Relaxed crystal structures

HgAsO3 (P-31m), relaxed in HSE06:
{"group": "P-31m", "cell": {"a": 4.849, "c": 7.696}, "sites": [["Hg", "2e", 0, 0, 0.1668], ["As", "2d", "1/3", "2/3", 0.5], ["O", "6k", 0.3784, 0, 0.3678]]}

Hg2SO4 (C2), relaxed in HSE06:
{"group": "C2", "cell": {"a": 9.208, "b": 4.577, "c": 7.367, "beta": 122.4}, "sites": [["Hg", "4c", 0.9434, 0.709, 0.2993], ["S", "2a", 0, 0.1302, 0], ["O", "4c", 0.864, 0.9368, -0.0096], ["O", "4c", 0.0822, 0.3043, 0.1964]]}

LiHgCO3 (P-1), relaxed in HSE06:
{"group": "P-1", "cell": {"a": 3.472, "b": 4.417, "c": 11.186, "alpha": 100.96, "beta": 89.14, "gamma": 76.9}, "sites": [["Hg", "2i", -0.0027, -0.0022, 0.1139], ["Li", "2i", 0.8056, 0.3153, 0.4209], ["C", "2i", 0.2155, 0.6559, 0.3032], ["O", "2i", -0.0065, -0.0636, 0.3022], ["O", "2i", 0.3835, 0.487, 0.2048], ["O", "2i", 0.2478, 0.5624, 0.405]]}

Hg2Si2O5 (C2), relaxed in HSE06:
{"group": "C2", "cell": {"a": 8.904, "b": 4.95, "c": 7.803, "beta": 94.03}, "sites": [["Hg", "4c", 0.3783, 0.5, 0.4072], ["Si", "4c", 0.1683, 0.4155, 0.0706], ["O", "4c", 0.174, 0.5011, 0.2698], ["O", "4c", 0.22, 0.6593, -0.0513], ["O", "2a", 0, 0.3254, 0]]}

Hg2Si2O5 (P1), relaxed in HSE06:
{"group": "P1", "cell": {"a": 4.945, "b": 4.992, "c": 8.216, "alpha": 70.06, "beta": 73.16, "gamma": 64.63}, "sites": [["Hg", "1a", 0, 0, 0], ["Hg", "1a", 0.443, 0.6781, 0.8193], ["Si", "1a", 0.4896, 0.1456, 0.3369], ["Si", "1a", 0.7835, 0.4276, 0.4774], ["O", "1a", 0.123, 0.3153, 0.3646], ["O", "1a", 0.6259, 0.2716, 0.136], ["O", "1a", 0.586, 0.776, 0.3808], ["O", "1a", 0.6165, 0.2097, 0.4762], ["O", "1a", 0.7959, 0.4011, 0.6757]]}

Hg2Si2O5 (C2), relaxed in HSE06:
{"group": "C2", "cell": {"a": 8.824, "b": 4.844, "c": 8.32, "beta": 109.24}, "sites": [["Hg", "4c", 0.0821, 0, 0.4014], ["Si", "4c", 0.1849, 0.8803, 0.0704], ["O", "2a", 0, 0.7725, 0], ["O", "4c", 0.2006, 0.1231, 0.9412], ["O", "4c", 0.2357, 0.9855, 0.2635]]}

Hg2Ge2O5 (C2), relaxed in HSE06:
{"group": "C2", "cell": {"a": 9.183, "b": 4.961, "c": 8.33, "beta": 111.35}, "sites": [["Hg", "4c", 0.0834, 0.01, 0.4086], ["Ge", "4c", 0.1865, 0.8761, 0.0773], ["O", "2a", 0, 0.7268, 0], ["O", "4c", 0.179, 0.1251, 0.924], ["O", "4c", 0.2408, -0.0034, 0.2847]]}

Hg2Ge2O5 (C2), relaxed in HSE06:
{"group": "C2", "cell": {"a": 9.394, "b": 5.028, "c": 7.303, "beta": 93.31}, "sites": [["Hg", "4c", 0.3763, 0, 0.4242], ["Ge", "4c", 0.1655, 0.8857, 0.0791], ["O", "2a", 0, 0.7544, 0], ["O", "4c", 0.2107, 0.1223, 0.9157], ["O", "4c", 0.1718, 1.0051, 0.3014]]}

Hg2Ge2O5 (C2/m), relaxed in HSE06:
{"group": "C2/m", "cell": {"a": 10.713, "b": 3.7, "c": 7.758, "beta": 111.85}, "sites": [["Hg", "4i", 0.0978, 0, 0.4481], ["Ge", "4i", 0.1766, 0, 0.0814], ["O", "2a", 0, 0, 0], ["O", "4i", 0.3051, 0, 0.972], ["O", "4i", 0.2418, 0, 0.3234]]}
